Relaxed structures: MgS0.875Se0.125/Zn0.5625Mg0.4375Se on Zn0.5625Mg0.4375Se(001)

Each layer is strained to the substrate's lattice, and an alloy is one quasirandom cell.

Bulk MgS0.875Se0.125, strained in its (001) plane (MgS0.875Se0.125), relaxed in r2SCAN+rVV10:
{"group": "C2", "cell": {"a": 11.546, "b": 11.546, "c": 11.112, "beta": 90.0}, "sites": [["Mg", "2a", 0, 0.0002, 0], ["Mg", "2a", 0, 0.4926, 0], ["Mg", "2b", 0, 0.0007, 0.5], ["Mg", "2b", 0, 0.4999, 0.5], ["Mg", "4c", 0.0004, 0.2496, 0.7491], ["Mg", "4c", 0.0038, 0.7537, 0.7444], ["Mg", "4c", 0.2461, 0.2536, 0.0054], ["Mg", "4c", 0.2462, 0.9967, 0.7438], ["Mg", "4c", 0.2495, 0.2497, 0.5008], ["Mg", "4c", 0.2498, 0.0001, 0.2505], ["S", "4c", 0.1236, 0.1246, 0.1268], ["S", "4c", 0.1237, 0.1253, 0.6234], ["S", "4c", 0.1246, 0.3736, 0.3766], ["S", "4c", 0.1246, 0.8764, 0.8734], ["S", "4c", 0.1254, 0.8763, 0.3769], ["S", "4c", 0.1255, 0.3737, 0.8731], ["S", "4c", 0.1264, 0.6246, 0.6232], ["Se", "4c", 0.1263, 0.6256, 0.1266]]}

Bulk Zn0.5625Mg0.4375Se, strained in its (001) plane (7 Mg, 16 Se and 9 Zn atoms), relaxed in r2SCAN+rVV10:
32
Lattice="8.1642 0 0 0 8.1642 0 0 0 11.5436" pbc="T T T"
Zn 0.023 0.026 0.673
Zn 4.056 0.029 0.667
Zn 0.028 4.052 0.693
Mg 4.055 4.052 0.691
Se 6.12 8.163 2.012
Se 2.041 0.074 2.083
Se 6.18 4.078 2.104
Se 1.983 4.02 2.187
Zn 2.027 2.003 3.596
Mg 6.14 2.002 3.578
Mg 2.035 6.172 3.588
Mg 6.145 6.156 3.583
Se 4.021 1.979 5.035
Se 0.061 1.97 5.057
Se 0.006 6.184 5.124
Se 4.088 6.179 5.104
Zn 0.024 0.02 6.539
Zn 4.054 0.022 6.529
Mg 0.025 4.055 6.532
Mg 4.056 4.055 6.532
Se 6.126 0.068 7.888
Se 6.124 4.033 8.01
Se 2.033 8.16 7.965
Se 2.039 4.084 8.081
Zn 2.027 2.007 9.393
Zn 6.137 2.013 9.383
Zn 2.025 6.155 9.414
Mg 6.13 6.169 9.406
Se 4.083 1.979 10.743
Se 0 2.034 10.799
Se 4.015 6.182 10.828
Se 0.062 6.124 10.88

A superlattice of the two layers (35 Mg, 21 S, 27 Se and 13 Zn atoms), relaxed in r2SCAN:
96
Lattice="8.1642 0 0 0 8.1642 0 0 0 33.9996" pbc="T T T"
Mg 4.069 0.01 0.746
Mg 0.077 4.072 0.691
Mg 4.005 4.068 0.682
Mg 0.012 0.007 0.771
S 6.114 0.006 2.127
S 2.046 4.079 2.146
Se 6.119 4.07 2.11
S 2.05 8.163 2.151
Mg 2.048 2.037 3.518
Mg 2.046 6.123 3.519
Mg 6.116 1.981 3.565
Mg 6.118 6.177 3.553
S 0.011 2.03 4.886
S 4.071 2.03 4.914
S 0.008 6.129 4.901
S 4.074 6.128 4.912
Mg -0.001 4.069 6.247
Mg 0.007 0.008 6.26
Mg 4.084 4.079 6.272
Mg 4.077 8.162 6.286
S 2.03 0.012 7.63
S 6.136 0.013 7.631
S 2.03 4.065 7.627
S 6.135 4.065 7.629
Mg 2.04 2.033 9.018
Mg 6.126 2.04 9.031
Mg 1.984 6.126 8.96
Mg 6.184 6.12 8.972
S 0.009 2.033 10.397
S 4.075 2.028 10.401
S 0.009 6.13 10.397
Se 4.077 6.135 10.402
Mg 0 0.001 11.789
Mg 4.026 4.021 11.817
Mg 0.057 4.08 11.755
Mg 4.084 0.059 11.867
S 2.015 0.009 13.191
S 6.151 0.005 13.205
S 2.024 4.074 13.219
Se 6.142 4.081 13.234
Mg 2.014 2.027 14.579
Mg 2.026 6.14 14.572
Mg 6.15 1.969 14.651
Mg 6.141 6.2 14.662
S 4.062 1.986 15.927
S 0.022 2.043 16.008
S 0.033 6.126 16.013
S 4.052 6.187 15.95
Zn 0.027 0.013 17.245
Zn 4.054 0.02 17.226
Mg 4.068 4.074 17.229
Zn 0.022 4.07 17.276
Se 6.118 8.159 18.577
Se 2.045 0.046 18.654
Se 2 4.038 18.737
Se 6.169 4.089 18.676
Zn 2.028 2.009 20.138
Mg 6.132 2.005 20.134
Mg 2.034 6.158 20.173
Mg 6.135 6.16 20.154
Se 0.059 1.982 21.607
Se 4.019 1.989 21.592
Se 4.087 6.175 21.677
Se 8.162 6.179 21.69
Zn 0.025 0.026 23.092
Zn 4.056 0.028 23.089
Mg 0.023 4.056 23.104
Mg 4.058 4.057 23.104
Se 2.034 0.002 24.524
Se 6.129 0.066 24.451
Se 6.124 4.031 24.578
Se 2.039 4.086 24.646
Zn 2.031 2.009 25.964
Zn 6.14 2.009 25.953
Zn 2.027 6.161 25.98
Mg 6.133 6.165 25.968
Se 4.086 1.975 27.318
Se 0.002 2.029 27.371
Se 0.06 6.133 27.444
Se 4.022 6.187 27.395
Zn 0.02 0.026 28.802
Zn 4.06 0.028 28.797
Zn 0.027 4.055 28.796
Mg 4.055 4.055 28.792
Se 6.121 0.001 30.16
Se 2.04 0.067 30.218
Se 6.176 4.082 30.201
Se 1.985 4.018 30.282
Zn 2.02 2.018 31.714
Mg 6.136 2.031 31.7
Mg 2.033 6.147 31.704
Mg 6.134 6.133 31.705
Se 0.052 2.012 33.19
Se 4.023 2.023 33.157
Se 0.007 6.147 33.234
Se 4.078 6.137 33.208
